Relaxed structures from a DFT study of an O vacancy near the interface of HfO2/SiO2 on Si(110)

They can include metastable forms and reference structures, such as a clean host or a free molecule. Learned potentials proposed many of the starting structures, and made any amorphous part.

A periodic cell (H4Hf34O129Si122), relaxed in r2SCAN:
289
Lattice="10.8885 0 0 0 11.549 0 -0.6497 0.8591 35.8661" pbc="T T T"
Si 2.395 5.87 0.142
Si 2.55 9.873 0.228
Si 6.763 3.965 0.343
Si 8.025 5.998 0.294
Si 1.168 7.927 0.3
Si 6.718 7.976 0.258
Si 7.902 10.046 0.318
Si 1.231 0.237 0.53
Si 6.493 0.392 0.489
Si 8.113 2.05 0.479
Si 2.575 2.155 0.466
Si 1.098 3.963 0.524
Si 3.925 5.972 2.067
Si 5.309 7.915 2.185
Si 3.889 9.809 2.212
Si 5.355 4.074 2.27
Si 9.334 5.99 2.289
Si 10.722 7.927 2.277
Si 9.321 9.863 2.261
Si 5.187 0.216 2.382
Si 10.766 0.177 2.43
Si 9.434 2.106 2.397
Si 3.929 2.188 2.372
Si 10.693 4.066 2.44
Si 2.594 5.995 4.11
Si 6.638 0.195 4.237
Si 6.66 4.079 4.228
Si 8.007 6.005 4.225
Si 1.19 7.902 4.206
Si 6.614 7.902 4.176
Si 2.573 9.804 4.195
Si 7.994 9.817 4.214
Si 1.244 0.192 4.295
Si 7.989 2.127 4.251
Si 2.544 2.164 4.269
Si 1.207 4.096 4.305
Si 5.289 4.07 6.141
Si 3.915 5.987 6.101
Si 5.283 7.9 6.123
Si 3.937 9.823 6.133
Si 5.284 0.209 6.153
Si 10.725 0.2 6.164
Si 3.933 2.144 6.164
Si 9.37 2.138 6.181
Si 10.727 4.077 6.227
Si 9.361 5.998 6.154
Si 10.745 7.903 6.156
Si 9.358 9.818 6.155
Si 1.226 0.2 8.043
Si 6.635 0.213 8.078
Si 2.575 2.139 8.087
Si 8.008 2.139 8.118
Si 6.64 4.06 8.073
Si 2.586 5.974 8.082
Si 7.994 5.994 8.065
Si 1.232 7.913 8.074
Si 6.61 7.897 8.071
Si 2.591 9.831 8.078
Si 7.978 9.816 8.086
Si 1.212 4.061 8.156
Si 9.417 6.011 9.934
Si 10.703 11.732 9.893
Si 3.892 2.143 10.041
Si 9.412 2.13 10.037
Si 5.312 4.035 10.021
Si -0.13 7.931 9.988
Si 5.257 7.896 10.015
Si 9.351 9.822 10.007
Si 5.277 11.762 10
Si -0.157 4.084 10.097
Si 3.919 5.943 10.058
Si 3.917 9.835 10.05
Si 6.869 4.028 11.818
Si 8.09 6.014 11.829
Si 1.123 11.726 11.786
Si 2.361 2.17 11.871
Si 1.243 7.888 11.905
Si 6.697 7.891 11.876
Si 6.68 11.777 11.879
Si 8.125 2.062 12.014
Si 2.547 5.958 12.017
Si 8.039 9.829 11.986
Si 2.546 9.851 11.999
Si 1.033 4.08 12.163
Si 5.372 4.11 13.524
Si 5.175 0.447 13.639
Si 3.84 2.34 13.603
Si -0.127 11.685 13.747
Si 4.074 6.021 13.832
Si 9.284 6.006 13.832
Si -0.073 7.797 13.821
Si 5.406 8.014 13.821
Si 4.114 9.936 13.798
Si 9.459 9.677 13.92
Si 9.246 1.892 14.156
Si 10.434 4.001 14.19
O 1.253 11.787 14.707
H 5.899 0.737 14.881
H 8.29 6.225 14.923
O 3.293 2.772 15.137
O 5.646 3.951 15.191
O 0.868 7.824 15.207
O 6.298 8.303 15.184
O 3.503 5.463 15.311
O 8.716 9.296 15.357
O 3.786 9.775 15.411
O 8.279 1.47 15.456
O 0.2 4.268 15.712
Si 4.123 4.022 15.839
Si 7.265 9.234 16.096
O 6.844 10.809 16.168
Si 1.234 11.519 16.291
O 0.405 10.139 16.477
Si 0.935 8.609 16.61
Si 7.659 0.577 16.684
O 0.475 1.181 16.983
Si 3.432 9.929 16.959
O 2.653 11.356 17.04
Si -0.184 4.534 17.249
O 2.423 8.68 17.249
O 4.105 3.906 17.427
O 9.35 5.419 17.444
O 6.633 1.437 17.619
O 7.245 8.63 17.59
O -0.021 7.946 17.704
O 8.833 11.587 17.671
O 1.033 5.263 18.033
O 10.397 3.18 18.078
O 4.553 9.939 18.114
Si 0.502 1.958 18.377
Si 8.671 5.833 18.837
O 7.077 5.992 18.91
O 1.972 2.337 18.955
Si 6.613 1.805 19.206
Hf 3.726 3.704 19.33
O 9.073 7.38 19.298
Si -0.293 8.007 19.279
O 7.358 3.198 19.454
Hf 6.913 8.117 19.469
Hf 9.246 11.112 19.52
O -0.042 1.03 19.636
Si 1.296 5.527 19.628
O 4.776 7.829 19.627
Si 4.399 9.444 19.674
O 5.073 2.039 19.785
O 2.896 5.563 19.796
O 0.698 6.986 20.047
O -0.267 9.474 19.958
O 7.399 0.626 20.061
O 9.07 4.988 20.162
O 8.076 9.597 20.212
O 2.967 9.814 20.268
O 0.667 4.348 20.527
O 5.698 9.92 20.531
O 5.052 4.748 20.561
Hf 7.028 4.617 20.799
Hf 1.636 1.496 21.034
O 3.014 2.961 21.085
O 6.66 6.886 21.277
Hf 4.4 6.604 21.388
O 9.24 11.303 21.561
Hf 7.144 10.882 21.832
O 3.173 0.547 21.866
Hf 10.121 4.358 21.939
Hf 4.607 2.157 21.977
O 0.812 11.22 22.038
O 6.422 3.06 22.086
O 9.658 7.483 22.203
Hf 10.132 9.443 22.238
Hf 2.583 10.054 22.224
O 3.955 8.33 22.361
O 8.164 5.013 22.53
O 3.025 5.747 22.649
O 5.566 11.977 22.551
O 0.898 2.315 22.682
O 1.152 8.616 22.744
O 9.291 2.693 22.763
Hf 7.912 7.074 22.924
O 7.991 9.271 22.898
Hf 10.175 0.829 23.219
O 0.219 5.373 23.183
O 8.054 0.619 23.578
O 3.765 3.088 23.624
Hf 1.519 6.79 23.582
Hf 7.489 2.793 23.801
O 10.064 10.475 23.937
O 3.515 10.143 24.001
Hf 4.122 5.063 24.399
Hf 4.709 8.434 24.38
O 6.122 10.023 24.4
O 6.033 4.469 24.491
Hf 4.848 11.63 24.511
Hf 1.902 2.481 24.648
O 6.062 1.742 24.811
O 8.382 6.473 24.815
O 3.221 7.076 24.838
O 0.213 1.305 24.945
O 2.076 4.467 25.11
Hf 8.187 10.404 25.134
O 3.094 0.976 25.16
O 0.627 6.805 25.439
O 7.961 3.369 25.691
O 5.809 6.932 25.816
O 9.448 9.002 25.805
Hf 7.122 5.312 26.049
Hf 9.72 7.211 26.224
O 8.901 11.926 26.175
O 4.504 9.156 26.44
O 5.07 11.745 26.538
O 3.928 5.335 26.595
O 1.607 2.196 26.803
Hf 6.407 2.222 26.762
Hf 1.797 5.644 26.79
O 7.264 9.955 26.872
Hf -0.179 12.079 26.904
O 1.665 10.851 27.243
Hf 3.148 0.821 27.326
O 4.421 2.5 27.281
Hf 4.462 7.325 27.318
O 8.474 6.091 27.439
O 6.288 4.127 27.492
O 0.116 4.755 27.563
O 2.426 7.512 27.572
Hf 5.646 10.217 27.793
O -0.218 7.497 28.061
Hf 1.111 9.039 28.234
O 10.373 1.796 28.309
O 6.825 1.203 28.384
Hf 4.405 4.181 28.409
O 10.351 10.461 28.388
O 2.449 4.532 28.453
Hf 0.984 3.041 28.634
O 5.329 8.497 28.804
O 4.962 6.063 28.913
O 4.175 11.399 28.926
Hf 9.732 5.658 29.044
O 2.511 1.79 29.226
O 8.217 4.593 29.767
Si 9.6 10.614 29.829
O 8.068 11.115 29.817
Si 7.282 0.979 29.923
O 1.78 8.991 30.028
O 0.152 4.283 30.124
O 4.651 3.245 30.285
O 9.554 9.144 30.427
Hf 4.03 1.091 30.5
O 8.27 2.112 30.489
Hf 5.427 7.234 30.504
O 9.728 6.677 30.737
O 5.959 0.827 30.825
O 7.285 7.712 30.833
O -0.378 11.571 30.756
Si 8.141 3.63 31.052
Si 8.838 7.931 31.202
O 4.033 8.353 31.281
Si 2.442 8.46 31.43
O 4.961 5.581 31.58
O 0.493 2.294 31.701
Si 0.041 3.854 31.706
Si 5.194 4.008 31.672
O 1.823 7.016 31.837
O 6.769 3.74 31.889
Si -0.19 0.87 32.105
O 9.364 3.943 32.095
O 3.256 11.769 32.078
O 1.06 4.675 32.647
O 2.075 9.453 32.643
O 4.366 3.168 32.804
O 8.876 8.318 32.777
O 9.286 1.067 32.876
Si 1.279 6.218 33.127
Si 2.288 10.982 33.11
O 0.83 11.67 33.09
O -0.179 6.689 33.605
Si 9.56 7.697 34.081
Si 4.335 3.097 34.429
O 2.261 6.427 34.426
Si 8.976 1.147 34.46
O 2.76 10.933 34.675
O 8.152 2.488 34.879
O 2.796 3.099 34.924
O 5.106 4.44 34.943
O 8.46 6.861 34.92
H 5.153 8.794 34.942
O 8.199 11.331 34.887
O 5.024 1.723 34.973
O 10.24 8.862 34.981
O -0.487 1.278 35.176
H -0.497 4.644 35.252

A periodic cell (H4Hf34O129Si122, charge +2), relaxed in HSE06:
289
Lattice="10.8885 0 0 0 11.549 0 -0.6497 0.8591 35.8661" pbc="T T T"
Si 2.431 5.883 0.221
Si 6.792 3.971 0.334
Si 8.053 6.009 0.267
Si 6.732 7.975 0.254
Si 2.587 9.875 0.273
Si 7.924 10.041 0.312
Si 2.618 2.147 0.435
Si 1.209 7.932 0.351
Si 6.523 0.38 0.503
Si 8.125 2.053 0.519
Si 1.142 3.956 0.527
Si 1.268 0.232 0.569
Si 3.953 5.966 2.103
Si 5.331 7.906 2.183
Si 3.919 9.798 2.236
Si 9.343 9.859 2.249
Si 5.371 4.065 2.253
Si 9.359 5.978 2.262
Si 10.731 7.923 2.289
Si 5.2 0.209 2.381
Si 10.785 0.172 2.449
Si 9.454 2.098 2.42
Si 3.947 2.179 2.353
Si 10.714 4.053 2.429
Si 2.597 5.978 4.114
Si 6.65 0.179 4.225
Si 2.549 2.149 4.244
Si 6.67 4.061 4.21
Si 8.017 5.984 4.192
Si 1.198 7.884 4.208
Si 6.634 7.884 4.157
Si 2.576 9.785 4.195
Si 8.002 9.803 4.189
Si 1.257 0.176 4.304
Si 7.994 2.111 4.253
Si 1.215 4.079 4.295
Si 5.277 0.182 6.124
Si 3.935 2.119 6.132
Si 5.286 4.044 6.113
Si 3.917 5.961 6.087
Si 9.36 5.969 6.123
Si 5.281 7.873 6.086
Si 10.736 7.876 6.138
Si 3.938 9.795 6.12
Si 9.359 9.793 6.125
Si 10.718 0.175 6.151
Si 9.368 2.111 6.174
Si 10.72 4.049 6.202
Si 2.561 2.104 8.042
Si 6.631 4.025 8.043
Si 2.567 5.938 8.047
Si 7.979 5.958 8.022
Si 1.22 7.875 8.048
Si 6.602 7.862 8.021
Si 2.571 9.794 8.05
Si 7.965 9.781 8.039
Si 1.217 11.716 8.021
Si 6.624 11.725 8.041
Si 7.99 2.101 8.096
Si 1.201 4.023 8.122
Si 9.397 5.965 9.887
Si 5.227 7.851 9.94
Si 9.338 9.778 9.948
Si 5.245 11.712 9.943
Si 10.683 11.69 9.86
Si 3.876 2.098 9.987
Si 9.388 2.083 10.009
Si 5.282 3.992 9.974
Si 10.702 4.035 10.046
Si 3.895 5.896 10.011
Si -0.152 7.884 9.952
Si 3.89 9.789 10.014
Si 1.102 11.686 11.75
Si 2.341 2.123 11.806
Si 6.82 3.981 11.773
Si 8.049 5.955 11.764
Si 6.671 7.84 11.777
Si 6.645 11.714 11.811
Si 1.221 7.827 11.867
Si 8.018 9.774 11.909
Si 8.057 2.01 11.96
Si 2.506 5.89 11.954
Si 2.504 9.802 11.96
Si 0.996 4.015 12.1
Si 3.809 2.288 13.54
Si 5.338 4.056 13.495
Si 5.149 0.397 13.571
Si 5.333 7.946 13.671
Si 4.08 9.891 13.735
Si -0.185 11.672 13.68
Si 9.237 5.923 13.763
Si 4.02 5.952 13.76
Si -0.112 7.697 13.764
Si 9.468 9.623 13.813
Si 9.143 1.816 14.095
Si 10.374 3.904 14.097
O 1.113 0.363 14.727
H 5.89 0.7 14.801
H 8.265 6.138 14.874
O 6.271 8.213 15.011
O 3.237 2.717 15.068
O 5.58 3.908 15.179
O 0.773 7.639 15.197
O 8.681 9.283 15.244
O 3.447 5.425 15.259
O 3.796 9.731 15.372
O 8.253 1.355 15.463
O 0.138 4.119 15.643
Si 4.039 3.973 15.763
Si 7.214 9.162 15.887
O 6.749 10.702 16.094
O 0.374 10.02 16.261
Si 1.112 11.452 16.252
Si 0.876 8.517 16.528
Si 7.542 0.469 16.631
Si 3.347 9.893 16.879
O 2.55 11.301 16.969
O 0.258 0.902 17.145
Si -0.239 4.391 17.16
O 2.365 8.617 17.169
O 3.933 3.822 17.365
O 9.302 5.291 17.385
O 7.17 8.465 17.36
O 6.46 1.321 17.523
O -0.105 7.987 17.691
O 8.597 11.454 17.758
O 0.957 5.178 17.944
O 10.329 3.079 18.045
O 4.418 9.923 18.117
Si 0.255 1.768 18.467
Si 8.599 5.671 18.755
O 6.992 5.774 18.799
O 1.759 2.099 19.044
Si 6.412 1.654 19.105
Hf 6.747 7.848 19.093
Hf 3.524 3.447 19.212
O 8.896 7.26 19.184
Si 10.39 7.971 19.22
O 7.222 3.003 19.404
Si 1.162 5.492 19.518
O 4.696 7.846 19.554
Si 4.059 9.397 19.613
Hf 8.832 11.066 19.644
O 4.874 1.907 19.684
O 2.766 5.512 19.725
O 10.497 0.974 19.764
O 0.475 6.907 19.978
O 10.206 9.383 19.995
O 7.061 12.011 20.027
O 8.965 4.891 20.125
O 7.343 9.425 20.108
O 2.539 9.644 20.066
O 4.91 4.477 20.344
O 0.593 4.277 20.411
Hf 6.911 4.438 20.716
O 4.826 10.037 20.912
Hf 4.182 6.347 21.034
Hf 1.52 1.43 21.111
O 2.911 2.899 21.113
O 6.274 6.429 21.295
O 8.644 10.883 21.734
O 3.12 12.014 21.768
Hf 4.543 2.109 21.941
Hf 10.153 4.495 21.868
Hf 6.594 10.368 21.886
O 3.252 7.896 21.977
O 0.634 11.242 22.018
O 6.357 3.051 22.126
Hf 2.709 9.952 22.074
O 9.053 7.869 22.269
Hf 10.178 9.494 22.253
O 8.177 4.896 22.496
O 9.514 2.718 22.621
O 5.625 12.017 22.613
O 3.359 5.513 22.716
O 0.411 5.725 22.817
O 1.077 2.195 22.919
O 1.113 8.776 22.862
Hf 7.569 6.827 22.969
O 6.34 8.49 22.976
Hf 10.278 0.879 23.428
Hf 1.868 6.956 23.407
Hf 7.683 2.844 23.705
O 3.837 2.968 23.713
O 3.952 10.079 23.759
O 9.829 10.446 23.934
O 8.4 1.025 24.124
O 6.088 5.371 24.247
Hf 4.128 4.984 24.501
O 3.643 7.168 24.616
Hf 5.095 8.633 24.634
O 6.541 10.387 24.556
Hf 5.071 11.808 24.632
O 6.093 2.019 24.769
Hf 2.04 2.404 24.803
O 8.525 6.714 24.77
O 0.355 1.169 25.117
O 3.247 0.871 25.319
O 2.195 4.42 25.253
O 0.887 6.89 25.29
O 7.922 3.68 25.515
Hf 8.432 10.642 25.557
O 6.067 7.299 26.037
Hf 7.275 5.599 26.059
Hf 9.979 7.385 26.102
O 9.851 9.256 26.101
O 4.686 9.407 26.526
O 4.011 5.564 26.613
O 9.066 12.112 26.621
O 5.435 11.965 26.678
Hf 6.511 2.452 26.751
O 1.726 2.173 26.941
Hf 1.854 5.798 26.871
O 7.462 9.919 27.128
O 4.5 2.705 27.186
Hf 0.066 12.161 27.186
O 8.723 6.253 27.33
O 6.314 4.397 27.361
Hf 3.378 0.933 27.49
Hf 4.605 7.474 27.459
O 2.615 7.709 27.522
O 1.885 10.949 27.457
O 0.268 4.719 27.582
O 0.145 7.371 27.904
Hf 5.83 10.34 27.979
Hf 1.244 9.127 28.28
O 6.941 1.867 28.541
Hf 4.521 4.304 28.459
O 2.593 4.704 28.501
O -0.369 10.509 28.543
O -0.258 1.853 28.602
Hf 1.168 3.173 28.778
O 5.393 8.645 28.95
Hf 9.884 5.75 29.015
O 5.03 6.189 29.006
O 4.426 11.575 29.05
O 2.786 1.968 29.302
O 8.168 11.478 29.583
O 8.354 4.739 29.754
Si 9.586 10.752 29.87
Si 7.431 1.315 29.972
O 1.846 8.978 30.064
O 0.302 4.473 30.169
O 4.823 3.413 30.312
O 9.142 9.325 30.365
O 9.831 6.93 30.567
Hf 4.231 1.266 30.683
O 8.444 2.332 30.671
Hf 5.418 7.309 30.676
O 6.158 1.014 30.907
O -0.385 11.559 30.905
O 7.286 7.586 31.039
Si 8.265 3.877 31.117
Si 8.83 8.01 31.217
O 4.069 8.498 31.409
Si 2.473 8.56 31.525
O 0.477 2.413 31.62
Si 0.145 3.998 31.744
Si 5.281 4.142 31.746
O 4.879 5.678 31.706
O 6.878 4.041 31.912
O 1.888 7.116 31.94
O 9.487 4.233 32.132
Si -0.145 0.992 32.156
O 3.41 11.842 32.156
O 2.025 9.626 32.623
O 1.219 4.732 32.682
O 4.501 3.129 32.773
O 9.055 8.386 32.759
O 9.352 1.178 32.937
O 0.979 11.928 33.11
Si 1.367 6.273 33.214
Si 2.362 11.11 33.163
O -0.126 6.672 33.635
Si 9.63 7.712 34.096
Si 4.402 3.072 34.429
Si 8.993 1.161 34.514
O 2.331 6.489 34.504
O 2.8 10.958 34.717
O 8.193 2.508 34.93
O 2.856 3.08 34.89
O 5.168 4.423 34.904
O 8.46 6.914 34.863
H 5.179 8.799 34.929
O 8.181 11.345 34.854
O 5.08 1.702 34.962
O -0.579 8.857 35.005
O -0.483 1.205 35.243
H -0.445 4.668 35.245

A periodic cell (H4Hf34O129Si122, charge +1, net moment 1 μB), relaxed in HSE06:
289
Lattice="10.8885 0 0 0 11.549 0 -0.6497 0.8591 35.8661" pbc="T T T"
Si 2.417 5.881 0.215
Si 6.724 7.966 0.25
Si 6.782 3.965 0.348
Si 8.044 5.997 0.286
Si 1.188 7.928 0.346
Si 2.579 9.864 0.267
Si 7.908 10.036 0.306
Si 2.604 2.146 0.436
Si 6.508 0.379 0.499
Si 8.119 2.043 0.503
Si 1.128 3.955 0.526
Si 1.26 0.226 0.561
Si 3.938 5.965 2.099
Si 5.319 7.904 2.176
Si 3.904 9.796 2.234
Si 9.33 9.86 2.244
Si 5.357 4.063 2.261
Si 9.347 5.978 2.276
Si 10.717 7.923 2.288
Si 5.187 0.207 2.378
Si 10.78 0.167 2.444
Si 9.447 2.093 2.407
Si 3.933 2.177 2.354
Si 10.702 4.052 2.428
Si 2.584 5.98 4.109
Si 6.637 0.182 4.22
Si 7.984 2.112 4.24
Si 2.537 2.151 4.242
Si 6.659 4.062 4.212
Si 8.003 5.987 4.198
Si 1.185 7.887 4.205
Si 6.621 7.887 4.15
Si 2.565 9.787 4.193
Si 7.989 9.806 4.183
Si 1.246 0.178 4.302
Si 1.203 4.08 4.292
Si 5.266 0.189 6.119
Si 10.705 0.181 6.145
Si 3.922 2.125 6.129
Si 5.272 4.05 6.111
Si 3.904 5.967 6.08
Si 9.348 5.975 6.124
Si 5.268 7.879 6.077
Si 10.724 7.883 6.134
Si 3.926 9.801 6.114
Si 9.346 9.8 6.117
Si 9.354 2.118 6.163
Si 10.708 4.055 6.199
Si 2.549 2.114 8.037
Si 6.616 4.035 8.038
Si 2.555 5.947 8.04
Si 7.966 5.967 8.018
Si 1.208 7.885 8.042
Si 6.589 7.872 8.008
Si 2.558 9.806 8.04
Si 7.951 9.792 8.028
Si 1.204 11.727 8.012
Si 6.611 11.736 8.036
Si 7.977 2.113 8.085
Si 1.188 4.033 8.119
Si 10.667 11.707 9.845
Si 9.386 5.975 9.88
Si -0.168 7.896 9.942
Si 5.211 7.864 9.923
Si 9.325 9.793 9.934
Si 5.232 11.729 9.937
Si 3.861 2.114 9.981
Si 9.374 2.1 9.997
Si 5.27 4.005 9.969
Si 10.693 4.049 10.045
Si 3.881 5.909 10.002
Si 3.876 9.804 10.001
Si 6.662 7.856 11.749
Si 1.085 11.709 11.732
Si 2.327 2.143 11.799
Si 6.81 3.994 11.765
Si 8.036 5.969 11.753
Si 6.632 11.736 11.805
Si 2.495 5.908 11.946
Si 1.202 7.84 11.855
Si 2.477 9.819 11.932
Si 8 9.794 11.887
Si 8.053 2.027 11.953
Si 0.982 4.036 12.105
Si 3.798 2.309 13.533
Si 5.326 4.074 13.486
Si 5.125 0.408 13.558
Si 5.319 7.976 13.633
Si 4.015 5.974 13.747
Si -0.137 7.724 13.75
Si 4.049 9.905 13.694
Si -0.192 11.692 13.665
Si 9.215 5.95 13.755
Si 9.453 9.654 13.784
Si 9.145 1.843 14.089
Si 10.359 3.939 14.112
O 1.115 11.898 14.7
H 5.858 0.67 14.8
H 8.24 6.169 14.862
O 6.262 8.287 14.95
O 3.222 2.747 15.051
O 5.565 3.928 15.164
O 3.441 5.45 15.24
O 0.731 7.68 15.184
O 8.67 9.325 15.211
O 3.764 9.716 15.321
O 8.242 1.386 15.433
O 0.101 4.17 15.657
Si 4.027 3.997 15.764
Si 7.205 9.206 15.862
O 6.758 10.744 16.106
Si 1.115 11.471 16.239
O 0.347 10.054 16.28
Si 0.841 8.541 16.528
Si 7.566 0.509 16.638
Si 3.335 9.882 16.837
O 2.562 11.302 16.927
O 0.309 0.974 17.109
O 2.344 8.62 17.13
Si -0.272 4.423 17.186
O 7.164 8.449 17.294
O 3.925 3.85 17.355
O 9.265 5.312 17.414
O 6.505 1.381 17.524
O -0.117 7.993 17.693
O 8.655 11.502 17.718
O 10.309 3.092 18.04
O 0.925 5.192 17.974
O 4.414 9.892 18.053
Si 0.293 1.815 18.453
Si 8.583 5.71 18.795
O 6.979 5.839 18.839
O 1.782 2.162 19.033
Si 6.452 1.722 19.112
Hf 6.75 7.91 19.055
Hf 3.56 3.473 19.229
O 8.894 7.304 19.194
Si 10.4 7.989 19.235
O 7.242 3.077 19.414
Si 1.14 5.482 19.558
O 4.714 7.87 19.55
Si 4.051 9.412 19.571
Hf 8.922 11.093 19.61
O -0.337 0.997 19.736
O 4.909 1.935 19.679
O 2.746 5.507 19.741
O 7.125 0.52 20.003
O 0.468 6.915 19.989
O 10.255 9.414 19.983
O 7.426 9.512 19.96
O 2.542 9.634 20.053
O 8.955 4.945 20.164
O 4.929 4.53 20.316
O 0.55 4.285 20.459
Hf 6.911 4.485 20.778
O 4.851 10.144 20.779
Hf 1.513 1.474 21.13
O 2.937 2.921 21.109
Hf 4.175 6.363 21.053
O 6.23 6.45 21.39
Hf 6.631 10.508 21.696
O 8.722 10.961 21.675
O 3.114 12.038 21.776
Hf 10.118 4.576 21.939
Hf 4.541 2.112 21.985
O 3.285 7.926 21.986
O 0.629 11.303 22.027
O 6.343 3.062 22.125
Hf 2.745 9.973 22.082
O 9.104 7.95 22.333
Hf 10.214 9.563 22.292
O 8.137 4.973 22.531
O 5.629 12.02 22.639
O 9.48 2.818 22.712
O 3.366 5.519 22.718
O 6.463 8.776 22.744
O 0.445 5.784 22.836
O 1.054 2.239 22.92
O 1.158 8.831 22.896
Hf 7.544 6.968 22.977
Hf 10.219 0.942 23.442
Hf 1.913 6.997 23.439
O 3.807 2.946 23.714
O 4.008 10.043 23.714
Hf 7.609 2.919 23.791
O 9.815 10.503 23.96
O 8.347 1.064 24.107
O 6.096 4.901 24.412
Hf 4.119 4.965 24.533
Hf 5.273 8.566 24.546
O 3.695 7.133 24.628
Hf 5.056 11.732 24.646
O 6.531 10.333 24.74
O 6.071 1.962 24.825
Hf 2.032 2.385 24.803
O 8.528 6.596 24.779
O 0.336 1.193 25.12
O 3.231 0.843 25.316
O 2.193 4.381 25.284
O 0.907 6.869 25.315
Hf 8.42 10.607 25.608
O 7.992 3.552 25.663
Hf 7.286 5.493 26.091
O 6.099 7.172 26.06
Hf 9.961 7.3 26.091
O 9.783 9.165 26.064
O 4.738 9.318 26.493
O 3.999 5.515 26.638
O 9.084 12.098 26.619
O 5.355 11.92 26.704
Hf 6.512 2.388 26.796
Hf 1.855 5.766 26.889
O 1.725 2.149 26.957
O 4.495 2.67 27.237
Hf 0.073 12.157 27.187
O 7.51 9.963 27.266
O 8.733 6.195 27.36
Hf 4.605 7.443 27.41
O 1.886 10.913 27.443
Hf 3.37 0.905 27.493
O 6.343 4.319 27.455
O 2.603 7.676 27.516
O 0.265 4.692 27.601
O 0.123 7.352 27.928
Hf 5.789 10.299 27.953
Hf 1.25 9.089 28.274
Hf 4.523 4.288 28.474
O 2.585 4.687 28.538
O -0.35 10.501 28.537
O 6.95 1.674 28.55
O -0.255 1.828 28.624
Hf 1.176 3.146 28.785
O 5.334 8.619 28.945
Hf 9.887 5.719 29.026
O 5.042 6.172 28.995
O 4.401 11.527 29.074
O 2.776 1.937 29.329
O 8.354 4.707 29.774
O 8.229 11.399 29.752
Si 9.678 10.726 29.913
Si 7.444 1.231 30.016
O 1.87 8.962 30.062
O 0.302 4.429 30.19
O 4.837 3.376 30.326
O 9.377 9.271 30.435
O 9.826 6.842 30.633
Hf 5.434 7.315 30.635
Hf 4.235 1.225 30.674
O 8.432 2.299 30.678
O 6.156 0.97 30.947
O 7.307 7.664 30.948
O -0.264 11.552 30.916
Si 8.265 3.84 31.128
Si 8.861 7.982 31.22
O 4.085 8.471 31.435
Si 2.49 8.548 31.52
O 0.513 2.4 31.694
Si 5.293 4.13 31.741
O 4.92 5.672 31.686
Si 0.146 3.977 31.764
O 6.886 4.006 31.942
O 1.888 7.11 31.946
Si -0.101 0.97 32.185
O 9.486 4.185 32.155
O 3.414 11.837 32.182
O 2.036 9.611 32.627
O 1.209 4.732 32.704
O 4.492 3.154 32.791
O 8.983 8.326 32.788
O 9.368 1.127 32.934
Si 1.367 6.272 33.215
Si 2.378 11.088 33.177
O 0.991 11.905 33.184
O -0.118 6.681 33.662
Si 9.612 7.691 34.111
Si 4.387 3.085 34.431
Si 8.98 1.146 34.499
O 2.331 6.486 34.511
O 2.823 10.919 34.734
O 8.166 2.492 34.908
O 2.842 3.087 34.898
O 5.146 4.431 34.934
O 8.474 6.873 34.908
H 5.174 8.783 34.925
O 8.167 11.334 34.853
O 5.061 1.712 34.971
O -0.612 8.855 35.015
H -0.463 4.659 35.25
O -0.516 1.218 35.266
